Relaxed surfaces of CsSr5N10 (Cmme)

Miller indices refer to the conventional cell with roughly a = 5.4 Å, b = 6.3 Å, c = 35.2 Å. A slab's termination, or an adsorbate's site, needn't be the most stable one. Unless it was free, the lattice is the bulk crystal's, which may come from another functional.

A (001) slab (4 Cs, 40 N and 20 Sr atoms, net moment 0.1 μB), relaxed in r2SCAN+rVV10 with the first 56 atoms held:
64
Lattice="5.3923 0 0 0 6.2924 0 0 0 51.5962" pbc="T T F"
N 0 0.941 14.054
Sr 2.696 1.573 14.072
N 0 2.205 14.054
N 2.696 4.088 14.054
Sr 0 4.719 14.072
N 2.696 5.351 14.054
N 2.696 0.944 16.741
N 2.696 2.202 16.741
N 0 4.09 16.741
N 0 5.348 16.741
Sr 0 1.573 16.753
Sr 2.696 4.719 16.753
N 0 0.944 19.432
Sr 2.696 1.573 19.437
N 0 2.203 19.432
N 2.696 4.09 19.432
Sr 0 4.719 19.437
N 2.696 5.349 19.432
N 2.696 0.944 22.123
Sr 0 1.573 22.124
N 2.696 2.203 22.123
N 0 4.09 22.123
Sr 2.696 4.719 22.124
N 0 5.349 22.123
N 0 0.944 24.814
Sr 2.696 1.573 24.813
N 0 2.203 24.814
N 2.696 4.09 24.814
Sr 0 4.719 24.813
N 2.696 5.349 24.814
N 2.696 0.944 27.506
Sr 0 1.573 27.5
N 2.696 2.203 27.506
N 0 4.09 27.506
Sr 2.696 4.719 27.5
N 0 5.349 27.506
N 0 0.944 30.196
Sr 2.696 1.573 30.185
N 0 2.202 30.196
N 2.696 4.09 30.196
Sr 0 4.719 30.185
N 2.696 5.348 30.196
N 2.696 0.941 32.883
Sr 0 1.573 32.865
N 2.696 2.205 32.883
N 0 4.088 32.883
Sr 2.696 4.719 32.865
N 0 5.351 32.883
Sr 2.696 1.573 35.464
Sr 0 4.719 35.464
N 0 0.947 35.609
N 0 2.2 35.609
N 2.696 4.093 35.609
N 2.696 5.346 35.609
Cs 0 1.573 38.747
Cs 2.696 4.719 38.747
Cs 2.696 1.573 8.168
N 2.696 0.945 11.307
N 2.696 2.201 11.307
N 0 4.099 11.389
Sr 2.696 4.719 11.425
N 0 5.34 11.389
Sr 0 1.573 11.475
Cs 2.696 1.573 43.352

A (201) slab (8 Cs, 80 N and 40 Sr atoms), relaxed in r2SCAN+rVV10 with the first 46 atoms held:
128
Lattice="6.2924 0 0 -3.1462 35.3192 0 0 0 26.9281" pbc="T T F"
Sr -1.573 24.253 11.494
N 0.944 24.265 11.495
N 2.202 24.265 11.495
N -2.205 26.944 11.7
N -0.941 26.944 11.7
Sr 1.573 26.926 11.698
Sr -1.573 29.517 11.897
N 0.947 29.662 11.908
N 2.2 29.662 11.908
Cs 1.573 32.791 12.147
Cs 1.573 2.117 12.503
N 0.947 5.246 12.743
N 2.2 5.246 12.743
Sr 4.719 5.39 12.754
Sr 1.573 7.982 12.952
N 4.088 7.964 12.951
N 5.351 7.964 12.951
N 0.944 10.643 13.156
N 2.202 10.643 13.156
Sr 4.719 10.654 13.157
N -0.944 13.326 13.361
Sr 1.573 13.331 13.362
N 4.09 13.326 13.361
N 0.944 16.009 13.567
N 2.203 16.009 13.567
Sr 4.719 16.01 13.567
N -0.944 18.693 13.772
Sr 1.573 18.692 13.772
N 4.09 18.693 13.772
Sr -1.573 21.371 13.977
N 0.944 21.376 13.977
N 2.203 21.376 13.977
Sr 1.573 24.047 14.182
N -0.944 24.059 14.183
N 4.09 24.059 14.183
Sr -1.573 26.72 14.387
N 0.941 26.738 14.388
N 2.205 26.738 14.388
Sr 1.573 29.312 14.585
N -2.2 29.456 14.596
N -0.947 29.456 14.596
Cs -1.573 32.585 14.836
Cs 4.719 1.911 15.191
N 4.093 5.04 15.431
N 5.346 5.04 15.431
Sr 1.573 5.184 15.442
N 0.961 16.555 8.118
N 2.185 16.555 8.118
Cs -1.573 32.684 8.246
Sr 4.719 16.703 8.276
N -0.942 19.194 8.422
N 4.088 19.194 8.422
Sr 1.573 19.184 8.491
N 0.949 21.83 8.61
N 2.198 21.83 8.61
Cs 4.719 2.819 8.659
Sr -1.573 21.806 8.696
N -0.948 24.458 8.806
N 4.094 24.458 8.806
Sr 1.573 24.448 8.891
N 0.946 27.1 9.012
N 2.2 27.1 9.012
Sr -1.573 27.078 9.079
N -2.19 29.741 9.223
N -0.956 29.741 9.223
Sr 1.573 29.629 9.325
N 4.102 5.577 10.077
N 5.337 5.577 10.077
Sr 1.573 5.672 10.195
N 0.946 8.221 10.271
N 2.2 8.221 10.271
Sr 4.719 8.23 10.341
N -0.948 10.863 10.466
N 4.094 10.863 10.466
Sr 1.573 10.856 10.55
N 0.95 13.488 10.698
N 2.196 13.488 10.698
Sr 4.719 13.485 10.795
Sr 1.573 16.143 10.776
N -0.938 16.174 10.788
N 4.084 16.174 10.788
Sr -1.573 18.905 11.114
N 0.943 18.884 11.087
N 2.203 18.884 11.087
N -0.94 21.579 11.291
Sr 1.573 21.579 11.307
N 4.087 21.579 11.291
N 0.938 7.778 15.638
N 2.208 7.778 15.638
Sr 4.719 7.794 15.612
Sr 1.573 10.462 15.812
N 4.089 10.476 15.837
N 5.35 10.476 15.837
N 0.938 13.189 16.134
N 2.208 13.189 16.134
Sr 4.719 13.225 16.146
Sr 1.573 15.885 16.134
N -0.95 15.878 16.231
N 4.097 15.878 16.231
Sr -1.573 18.523 16.382
N 0.948 18.513 16.465
N 2.198 18.513 16.465
Sr 1.573 21.167 16.581
N -0.948 21.167 16.667
N 4.094 21.167 16.667
Sr -1.573 23.816 16.782
N 0.948 23.813 16.868
N 2.198 23.813 16.868
Sr 1.573 26.452 16.997
N -2.2 26.46 17.067
N -0.946 26.46 17.067
Sr -1.573 29.011 17.143
N 0.956 29.105 17.261
N 2.19 29.105 17.261
Sr 4.719 5.045 18.005
N 0.956 4.936 18.109
N 2.19 4.936 18.109
Sr 1.573 7.601 18.243
N 4.093 7.566 18.309
N 5.346 7.566 18.309
Sr 4.719 10.209 18.433
N 0.942 10.197 18.502
N 2.204 10.197 18.502
Sr 1.573 12.684 18.648
Cs 1.573 31.861 18.682
N -0.961 12.83 18.806
N 4.107 12.83 18.806
Cs 1.573 1.995 19.089

A (201) slab (8 Cs, 80 N and 40 Sr atoms), relaxed in r2SCAN+rVV10 with the first 46 atoms held:
128
Lattice="6.2924 0 0 -3.1462 35.3192 0 0 0 26.9278" pbc="T T F"
N -2.205 26.532 11.494
N -0.941 26.532 11.494
Sr 1.573 26.514 11.493
Sr -1.573 29.106 11.691
N 0.947 29.25 11.702
N 2.2 29.25 11.702
Cs 1.573 32.379 11.942
Cs 1.573 1.705 12.298
N 0.947 4.834 12.537
N 2.2 4.834 12.537
Sr 4.719 4.979 12.548
Sr 1.573 7.57 12.747
N 4.088 7.552 12.745
N 5.351 7.552 12.745
N 0.944 10.231 12.95
N 2.202 10.231 12.95
Sr 4.719 10.243 12.951
N -0.944 12.914 13.156
Sr 1.573 12.919 13.156
N 4.09 12.914 13.156
N 0.944 15.597 13.361
N 2.203 15.597 13.361
Sr 4.719 15.598 13.361
N -0.944 18.281 13.567
Sr 1.573 18.28 13.567
N 4.09 18.281 13.567
Sr -1.573 20.959 13.772
N 0.944 20.964 13.772
N 2.203 20.964 13.772
N -0.944 23.647 13.977
Sr 1.573 23.636 13.977
N 4.09 23.647 13.977
Sr -1.573 26.308 14.181
N 0.941 26.326 14.183
N 2.205 26.326 14.183
Sr 1.573 28.9 14.38
N -2.2 29.044 14.391
N -0.947 29.044 14.391
Cs -1.573 32.173 14.63
Cs 4.719 1.499 14.986
N 4.093 4.628 15.225
N 5.346 4.628 15.225
Sr 1.573 4.773 15.236
N 0.941 7.346 15.433
N 2.205 7.346 15.433
Sr 4.719 7.364 15.435
N -0.961 18.807 8.119
N 4.107 18.807 8.119
Cs -1.573 32.266 8.116
Sr 1.573 18.956 8.279
N 0.942 21.447 8.425
N 2.204 21.447 8.425
Cs 4.719 2.433 8.524
Sr -1.573 21.431 8.495
N -0.949 24.076 8.613
N 4.095 24.076 8.613
Sr 1.573 24.05 8.701
N 0.946 26.703 8.808
N 2.2 26.703 8.808
Sr -1.573 26.685 8.882
N -2.192 29.347 9.022
N -0.954 29.347 9.022
Sr 1.573 29.23 9.123
N 4.101 5.176 9.873
N 5.338 5.176 9.873
Sr 1.573 5.271 9.991
N 0.946 7.821 10.066
N 2.2 7.821 10.066
Sr 4.719 7.828 10.141
N 4.094 10.464 10.264
N 5.344 10.464 10.264
Sr 1.573 10.464 10.352
N 0.948 13.109 10.463
N 2.198 13.109 10.463
Sr 4.719 13.103 10.548
N -0.95 15.743 10.698
N 4.096 15.743 10.698
Sr 1.573 15.737 10.794
Sr -1.573 18.4 10.776
N 0.938 18.433 10.79
N 2.208 18.433 10.79
N -0.943 21.146 11.09
N 4.089 21.146 11.09
Sr 1.573 21.163 11.116
Sr -1.573 23.84 11.311
N 0.941 23.844 11.294
N 2.206 23.844 11.294
Sr 1.573 10.039 15.617
N 4.087 10.034 15.634
N 5.352 10.034 15.634
N 0.943 12.732 15.838
N 2.203 12.732 15.838
Sr 4.719 12.715 15.812
N -0.938 15.445 16.138
N 4.084 15.445 16.138
Sr -1.573 18.141 16.133
Sr 1.573 15.479 16.151
N 0.95 18.135 16.23
N 2.196 18.135 16.23
Sr 1.573 20.775 16.38
N -0.948 20.769 16.465
N 4.094 20.769 16.465
Sr -1.573 23.414 16.576
N 0.948 23.414 16.664
N 2.198 23.414 16.664
Sr 1.573 26.051 16.787
N -2.2 26.058 16.862
N -0.946 26.058 16.862
Sr -1.573 28.608 16.937
N 0.954 28.702 17.055
N 2.192 28.702 17.055
Sr 4.719 4.649 17.805
N 0.954 4.533 17.906
N 2.192 4.533 17.906
Sr 1.573 7.194 18.046
N 4.092 7.176 18.119
N 5.346 7.176 18.119
Sr 4.719 9.828 18.227
N 0.949 9.802 18.315
N 2.197 9.802 18.315
Sr 1.573 12.447 18.433
Cs 1.573 31.443 18.407
N -0.942 12.432 18.502
N 4.088 12.432 18.502
Sr 4.719 14.923 18.649
Cs 1.573 1.616 18.819
N 0.961 15.071 18.809
N 2.185 15.071 18.809

A (203) slab (8 Cs, 80 N and 40 Sr atoms, net moment 0.1 μB), relaxed in r2SCAN+rVV10 with the first 76 atoms held:
128
Lattice="6.2924 0 0 -3.1462 36.1331 0 0 0 31.1035" pbc="T T F"
Sr -1.573 20.487 12.513
N 0.944 20.492 12.514
N 2.203 20.492 12.514
Sr 1.573 9.408 12.734
N 4.09 9.397 12.732
N 5.348 9.397 12.732
N -0.944 23.115 13.116
Sr 1.573 23.103 13.114
N 4.09 23.115 13.116
N 0.944 12.02 13.334
N 2.203 12.02 13.334
Sr 4.719 12.025 13.335
Cs 1.573 0.46 13.445
Sr -1.573 25.716 13.714
N 0.941 25.733 13.718
N 2.205 25.733 13.718
N -0.944 14.643 13.937
Sr 1.573 14.644 13.937
N 4.09 14.643 13.937
N 0.947 3.518 14.148
N 2.2 3.518 14.148
Sr 4.719 3.659 14.18
Sr 1.573 28.249 14.295
N -2.2 28.39 14.328
N -0.947 28.39 14.328
N 0.944 17.266 14.539
N 2.203 17.266 14.539
Sr 4.719 17.265 14.539
Sr 1.573 6.193 14.762
N 4.088 6.175 14.758
N 5.351 6.175 14.758
Cs -1.573 31.449 15.03
N -0.944 19.889 15.142
Sr 1.573 19.884 15.14
N 4.09 19.889 15.142
N 0.944 8.794 15.36
N 2.202 8.794 15.36
Sr 4.719 8.805 15.362
Sr -1.573 22.5 15.741
N 0.944 22.511 15.744
N 2.202 22.511 15.744
N -0.944 11.416 15.962
Sr 1.573 11.421 15.963
N 4.09 11.416 15.962
Cs 1.573 35.989 16.073
N -0.941 25.13 16.345
Sr 1.573 25.112 16.341
N 4.088 25.13 16.345
N 0.944 14.039 16.564
N 2.203 14.039 16.564
Sr 4.719 14.04 16.565
N 4.093 2.915 16.776
N 5.346 2.915 16.776
Sr 1.573 3.056 16.808
Sr -1.573 27.645 16.923
N 0.947 27.787 16.956
N 2.2 27.787 16.956
N -0.944 16.662 17.167
Sr 1.573 16.661 17.167
N 4.09 16.662 17.167
N 0.941 5.571 17.386
N 2.205 5.571 17.386
Sr 4.719 5.589 17.39
Cs 1.573 30.845 17.658
Sr -1.573 19.28 17.768
N 0.944 19.285 17.769
N 2.203 19.285 17.769
Sr 1.573 8.201 17.99
N 4.09 8.19 17.987
N 5.348 8.19 17.987
N -0.944 21.908 18.372
Sr 1.573 21.896 18.369
N 4.09 21.908 18.372
N 0.944 10.813 18.59
N 2.203 10.813 18.59
Sr 4.719 10.818 18.591
Cs 1.573 3.012 6.639
N 0.951 4.953 8.925
N 2.195 4.953 8.925
Sr 4.719 5.038 9.051
N 4.092 7.525 9.539
N 5.346 7.525 9.539
Sr 1.573 7.498 9.599
N 0.948 10.094 10.123
N 2.198 10.094 10.123
Cs 4.719 1.184 10.206
Sr 4.719 10.076 10.208
N -0.948 12.681 10.717
N 4.094 12.681 10.717
Sr 1.573 12.66 10.802
N 0.948 15.281 11.315
N 2.198 15.281 11.315
Sr 4.719 15.257 11.398
N 4.092 4.149 11.491
N 5.347 4.149 11.491
Sr 1.573 4.254 11.502
N -0.948 17.891 11.904
N 4.094 17.891 11.904
Sr 1.573 17.863 11.998
N 0.94 6.788 12.126
N 2.207 6.788 12.126
Sr 4.719 6.814 12.156
Sr -1.573 24.49 18.948
N 0.94 24.516 18.977
N 2.207 24.516 18.977
Sr 1.573 13.442 19.105
N -0.948 13.414 19.2
N 4.094 13.414 19.2
Sr 1.573 27.051 19.602
N -2.201 27.156 19.613
N -0.945 27.156 19.613
Sr 4.719 16.048 19.705
N 0.948 16.024 19.788
N 2.198 16.024 19.788
Sr 1.573 18.645 20.302
N -0.948 18.624 20.386
N 4.094 18.624 20.386
Sr -1.573 21.229 20.896
Cs -1.573 30.121 20.898
N 0.948 21.211 20.981
N 2.198 21.211 20.981
Sr 1.573 23.807 21.504
N -0.946 23.779 21.565
N 4.092 23.779 21.565
Sr -1.573 26.267 22.053
N 0.951 26.352 22.178
N 2.195 26.352 22.178
Cs 1.573 28.293 24.465

A (023) slab (8 Cs, 80 N and 40 Sr atoms, net moment 0.4 μB), relaxed in r2SCAN+rVV10 with the first 86 atoms held:
128
Lattice="5.3923 0 0 -2.6961 36.4591 0 0 0 33.4075" pbc="T T F"
Sr 2.696 17.745 12.493
N 2.696 14.982 12.582
N 0 31.747 12.646
N 0 26.194 12.835
Sr 0 28.935 12.752
N 0 17.907 13.102
Sr 0 15.15 13.189
N 0 12.383 13.279
Sr 2.696 26.346 13.446
N 2.696 29.116 13.357
N 2.696 23.595 13.531
N 2.696 15.308 13.798
Sr 2.696 12.557 13.884
N 2.696 9.787 13.973
Sr 0 23.753 14.141
N 0 26.52 14.05
N 0 20.995 14.228
Cs 2.696 35.431 14.268
N 0 12.709 14.495
N 2.696 32.237 14.475
Sr 0 9.968 14.578
N 0 7.155 14.683
N 2.696 23.921 14.747
Sr 2.696 21.157 14.836
N 2.696 18.396 14.925
Sr 0 32.26 15.118
N 2.696 10.114 15.193
N 0 29.603 15.176
Sr 2.696 7.457 15.251
N 0 21.321 15.444
Sr 0 18.56 15.532
N 0 15.796 15.621
N 2.696 32.562 15.685
Sr 2.696 29.749 15.791
N 0 7.48 15.893
N 2.696 27.008 15.874
Cs 0 4.286 16.101
N 2.696 18.722 16.141
Sr 2.696 15.964 16.228
N 2.696 13.197 16.318
N 0 29.93 16.396
Sr 0 27.16 16.485
N 0 24.409 16.57
N 0 16.122 16.837
Sr 0 13.371 16.923
N 0 10.601 17.011
N 2.696 27.334 17.089
Sr 2.696 24.567 17.179
N 2.696 21.81 17.267
Cs 0 36.245 17.307
N 2.696 13.523 17.534
N 0 33.052 17.514
Sr 2.696 10.782 17.617
N 2.696 7.97 17.722
N 0 24.735 17.786
Sr 0 21.972 17.875
N 0 19.21 17.964
N 0 10.928 18.232
N 2.696 30.418 18.215
Sr 2.696 33.074 18.157
Sr 0 8.272 18.29
N 2.696 22.136 18.483
Sr 2.696 19.374 18.571
N 2.696 16.611 18.66
N 0 33.376 18.724
Sr 0 30.564 18.83
N 2.696 8.294 18.932
N 0 27.823 18.913
Cs 2.696 5.101 19.14
N 0 19.536 19.18
Sr 0 16.779 19.267
N 0 14.012 19.357
N 2.696 30.745 19.435
Sr 2.696 27.975 19.523
N 2.696 25.224 19.609
N 2.696 16.937 19.876
Sr 2.696 14.186 19.962
N 2.696 11.416 20.05
N 0 28.149 20.128
Sr 0 25.382 20.218
N 0 22.624 20.306
N 0 14.338 20.573
Sr 0 11.597 20.656
N 0 8.784 20.761
N 2.696 25.55 20.825
Sr 2.696 22.786 20.914
Cs 2.696 32.57 6.526
N 2.696 30.301 8.477
N 0 27.846 9.16
Sr 0 30.534 9.173
N 2.696 30.8 9.627
N 2.697 25.285 9.844
Sr 2.696 28.014 9.825
N 0 28.217 10.373
N 0 22.727 10.533
Sr 0 25.479 10.502
Cs 0 34.48 10.565
N 2.696 25.637 11.061
N 2.696 20.145 11.217
Sr 2.696 22.912 11.191
N 0 31.366 11.452
N 0 23.075 11.749
N 0 17.555 11.884
Sr 0 20.341 11.883
N 2.696 28.761 12.143
Sr 2.696 31.458 12.062
N 2.696 20.493 12.434
N 2.696 20.039 20.973
Sr 2.696 9.075 21.346
N 2.696 11.771 21.264
Sr 0 20.19 21.525
N 0 22.977 21.524
N 0 17.456 21.658
N 0 9.168 21.955
Sr 2.696 17.62 22.217
N 2.696 20.387 22.191
N 2.696 14.895 22.346
Cs 0 6.054 22.804
Sr 0 15.053 22.905
N 0 17.805 22.874
N 0 12.315 23.034
Sr 2.696 12.517 23.583
N 2.696 15.247 23.563
N 2.696 9.733 23.78
Sr 0 9.997 24.234
N 0 12.686 24.248
N 2.696 10.23 24.93
Cs 2.696 7.927 26.848

A (021) slab (8 Cs, 80 N and 40 Sr atoms), relaxed in r2SCAN+rVV10 with the first 50 atoms held:
128
Lattice="5.3923 0 0 -2.6961 35.3564 0 0 0 29.1897" pbc="T T F"
N 0 19.243 12.281
Sr 2.696 24.648 12.43
N 2.696 16.562 12.521
N 0 30.106 12.572
Sr 0 21.974 12.669
N 0 13.881 12.76
N 2.696 27.392 12.819
Sr 2.696 19.298 12.908
N 2.696 11.201 13
Sr 0 16.619 13.148
N 0 24.715 13.056
N 0 8.525 13.237
N 2.696 22.035 13.296
Sr 2.696 13.942 13.387
N 2.696 5.81 13.484
N 0 19.355 13.535
Sr 0 11.269 13.626
N 2.696 16.674 13.775
Sr 2.696 8.599 13.864
N 0 13.993 14.014
Sr 0 6.01 14.095
N 2.696 11.313 14.253
Cs 2.696 2.74 14.388
N 0 8.637 14.495
N 2.696 30.275 14.457
N 2.696 5.922 14.732
N 0 27.559 14.695
Cs 2.696 33.456 14.802
N 2.696 24.883 14.936
Sr 0 30.186 15.094
N 0 22.203 15.175
Sr 2.696 27.597 15.326
N 2.696 19.523 15.415
Sr 0 24.928 15.564
N 0 16.842 15.654
N 2.696 30.386 15.705
Sr 2.696 22.254 15.803
N 2.696 14.161 15.894
Sr 0 19.578 16.042
N 0 27.672 15.953
N 0 11.481 16.134
N 2.696 24.995 16.19
Sr 2.696 16.899 16.281
N 2.696 8.805 16.37
N 0 22.315 16.429
Sr 0 14.222 16.52
N 0 6.09 16.618
N 2.696 19.635 16.669
Sr 2.696 11.549 16.759
N 0 16.954 16.908
Cs 2.697 32.151 6.829
N 2.697 29.421 8.226
N 0 26.866 8.477
N 2.696 24.224 8.703
N 0 21.582 8.939
Sr 0 29.51 8.94
Sr 2.696 26.92 9.15
N 2.696 18.927 9.177
N 0 16.273 9.415
Sr 0 24.295 9.381
N 2.697 29.702 9.445
Sr 2.696 21.649 9.619
N 2.696 13.614 9.652
N 0 27.016 9.737
Cs -0.001 2.644 9.808
N 0 10.966 9.887
Sr 0 18.998 9.857
N 2.696 24.361 9.962
N 2.696 8.307 10.129
Sr 2.696 16.339 10.095
N 0 21.715 10.197
Sr 0 13.683 10.331
N -0.001 5.732 10.351
N 2.696 19.054 10.436
Sr 2.696 11.026 10.568
N 0 16.391 10.674
Sr 0 8.39 10.804
N 2.696 13.725 10.913
Cs 0 33.191 11.012
Sr 2.696 5.783 11.071
N 0 11.072 11.148
N 0 29.932 11.331
N 2.696 8.401 11.393
N 0 5.729 11.602
N 2.696 27.247 11.562
N 0 24.573 11.804
Sr 2.696 29.911 11.949
N 2.696 21.907 12.042
Sr 0 27.299 12.205
Sr 0 8.897 16.984
N 2.696 14.289 17.148
Sr 2.697 6.285 17.24
N 0 11.623 17.386
N 2.697 8.949 17.627
N 0 30.467 17.588
N 2.696 27.796 17.796
N 0.002 6.264 17.858
N 0 25.124 18.041
Sr 2.696 30.414 18.119
Cs -0.001 3.005 18.177
N 2.696 22.471 18.277
Sr 0 27.806 18.385
N 0 19.805 18.515
Sr 2.696 25.171 18.622
N 2.697 17.142 18.754
N 0 30.464 18.839
Sr 0 22.514 18.858
N 0.001 14.481 18.992
Sr 2.696 19.857 19.095
N 2.696 27.889 19.061
N 2.697 11.835 19.228
Sr 0.001 17.198 19.333
N 0 25.23 19.303
Cs 0 33.552 19.381
N 0.002 9.18 19.453
N 2.697 22.582 19.537
Sr 2.697 14.547 19.571
N 2.7 6.493 19.744
Sr 0.002 11.901 19.809
N 0.001 19.923 19.775
Sr 2.699 9.275 20.04
N 2.697 17.269 20.012
Sr 0.005 6.685 20.25
N 0.002 14.615 20.25
N 2.699 11.972 20.487
N 0.005 9.33 20.713
N 2.704 6.775 20.963
Cs 2.703 4.045 22.359

A (112) slab (12 Cs, 120 N and 60 Sr atoms), relaxed in r2SCAN+rVV10 with the first 108 atoms held:
192
Lattice="8.2868 0 0 2.8743 36.1557 0 0 0 31.7841" pbc="T T F"
N 5.816 23.379 12.829
N 9.959 23.379 12.829
N 4.061 15.051 12.995
N 8.205 15.051 12.995
Sr 5.338 26.071 13.035
Sr 9.481 26.071 13.035
N 2.309 6.728 13.163
N 6.452 6.728 13.163
Sr 3.583 17.765 13.206
Sr 7.727 17.765 13.206
N 4.862 28.836 13.26
N 9.006 28.836 13.26
Cs 0.075 0.646 13.429
Cs 4.218 0.646 13.429
Sr 1.829 9.45 13.374
Sr 5.972 9.45 13.374
N 3.105 20.48 13.416
N 7.249 20.48 13.416
N 1.351 12.152 13.582
N 5.494 12.152 13.582
N 3.742 3.795 13.742
N 7.886 3.795 13.742
N 5.814 28.651 14.054
N 9.957 28.651 14.054
N 4.061 20.294 14.214
N 8.205 20.294 14.214
N 2.307 11.966 14.38
N 6.45 11.966 14.38
Sr 3.583 22.997 14.422
Sr 7.727 22.997 14.422
Cs 5.338 31.8 14.367
Cs 9.481 31.8 14.367
N 0.55 3.61 14.536
N 4.694 3.61 14.536
Sr 1.829 14.682 14.59
Sr 5.972 14.682 14.59
N 3.104 25.718 14.633
N 7.247 25.718 14.633
Sr 4.218 6.375 14.761
Sr 8.361 6.375 14.761
N 5.494 17.395 14.801
N 9.638 17.395 14.801
N 3.74 9.068 14.967
N 7.884 9.068 14.967
N 4.063 25.532 15.434
N 8.206 25.532 15.434
N 2.307 17.209 15.599
N 6.45 17.209 15.599
Sr 3.583 28.139 15.618
Sr 7.727 28.139 15.618
N 4.696 8.882 15.764
N 8.839 8.882 15.764
Sr 1.829 19.918 15.808
Sr 5.972 19.918 15.808
Sr 4.218 11.601 15.976
Sr 8.361 11.601 15.976
N 5.495 22.637 16.02
N 9.638 22.637 16.02
Sr 2.464 3.38 16.166
Sr 6.607 3.38 16.166
N 3.74 14.31 16.185
N 7.883 14.31 16.185
N 1.984 5.987 16.35
N 6.127 5.987 16.35
N 2.307 22.451 16.818
N 6.45 22.451 16.818
N 4.696 14.124 16.983
N 8.839 14.124 16.983
Sr 5.972 25.144 17.023
Sr 10.116 25.144 17.023
N 2.943 5.801 17.151
N 7.087 5.801 17.151
Sr 4.218 16.837 17.194
Sr 8.361 16.837 17.194
N 5.497 27.909 17.248
N 9.64 27.909 17.248
Sr 2.464 8.522 17.362
Sr 6.607 8.522 17.362
N 3.74 19.552 17.404
N 7.883 19.552 17.404
Cs 3.583 35.874 17.417
Cs 7.727 35.874 17.417
N 1.986 11.225 17.57
N 6.129 11.225 17.57
N 0.234 2.868 17.73
N 4.377 2.868 17.73
N 2.305 27.724 18.042
N 6.448 27.724 18.042
N 4.696 19.367 18.202
N 8.839 19.367 18.202
N 2.942 11.039 18.368
N 7.085 11.039 18.368
Sr 4.218 22.069 18.41
Sr 8.361 22.069 18.41
Cs 5.972 30.873 18.356
Cs 10.116 30.873 18.356
N 1.185 2.683 18.524
N 5.328 2.683 18.524
Sr 2.464 13.754 18.579
Sr 6.607 13.754 18.579
N 3.738 24.791 18.621
N 7.882 24.791 18.621
Sr 0.709 5.448 18.749
Sr 4.853 5.448 18.749
N 1.986 16.467 18.789
N 6.129 16.467 18.789
N 4.375 8.14 18.955
N 8.518 8.14 18.955
Sr 1.216 5.523 8.334
Sr 5.359 5.523 8.334
N 0.678 8.109 8.545
N 4.822 8.109 8.544
Cs 3.664 1.891 8.904
Cs 7.808 1.891 8.904
N 1.616 7.867 9.315
N 5.76 7.867 9.315
Sr 1.243 10.484 9.574
Sr 5.386 10.484 9.574
N 7.261 4.95 9.715
N 3.118 4.95 9.715
N 4.832 13.184 9.686
N 8.976 13.184 9.686
N 4.079 4.648 10.485
N 8.223 4.648 10.485
N 1.621 12.985 10.458
N 5.764 12.985 10.459
Sr 5.374 15.628 10.78
Sr 9.518 15.628 10.78
Sr 3.534 7.392 10.856
Sr 7.678 7.392 10.856
N 4.853 18.364 10.873
N 8.996 18.364 10.873
N 3.126 10.117 10.975
N 7.269 10.117 10.975
N 1.652 18.166 11.636
N 5.795 18.166 11.636
N 4.081 9.886 11.78
N 8.224 9.886 11.78
Sr 5.379 20.826 11.997
Sr 9.522 20.826 11.997
Sr 1.838 4.308 12.119
Sr 5.982 4.308 12.119
Sr 3.539 12.57 12.052
Sr 7.683 12.57 12.052
N 4.863 23.57 12.067
N 9.006 23.57 12.067
N 3.115 15.279 12.172
N 7.258 15.279 12.172
N 1.328 6.934 12.393
N 5.471 6.934 12.393
N 4.72 24.585 19.391
N 8.863 24.585 19.391
N 2.932 16.24 19.612
N 7.076 16.24 19.612
N 1.184 7.949 19.717
N 5.327 7.949 19.717
Sr 2.508 18.949 19.732
Sr 6.651 18.949 19.732
Sr 4.209 27.211 19.665
Sr 8.352 27.211 19.665
Sr 4.812 10.692 19.787
Sr 8.955 10.692 19.787
N 1.966 21.632 20.004
N 6.11 21.633 20.004
N 4.395 13.353 20.148
N 8.539 13.353 20.148
N 2.921 21.402 20.809
N 7.065 21.402 20.81
N 1.195 13.155 20.911
N 5.338 13.155 20.911
Sr 2.513 24.127 20.928
Sr 6.656 24.127 20.928
Sr 4.816 15.891 21.004
Sr 8.96 15.89 21.004
N 4.427 18.534 21.325
N 8.57 18.534 21.326
N 6.111 26.871 21.299
N 10.254 26.871 21.3
N 5.358 18.335 22.098
N 9.502 18.335 22.098
N 2.929 26.569 22.069
N 7.073 26.569 22.069
Sr 4.804 21.035 22.21
Sr 8.947 21.035 22.21
N 4.431 23.652 22.469
N 8.574 23.652 22.469
Cs 2.383 29.628 22.88
Cs 6.526 29.627 22.88
N 5.369 23.41 23.24
N 9.512 23.41 23.24
Sr 4.831 25.996 23.45
Sr 8.975 25.996 23.45
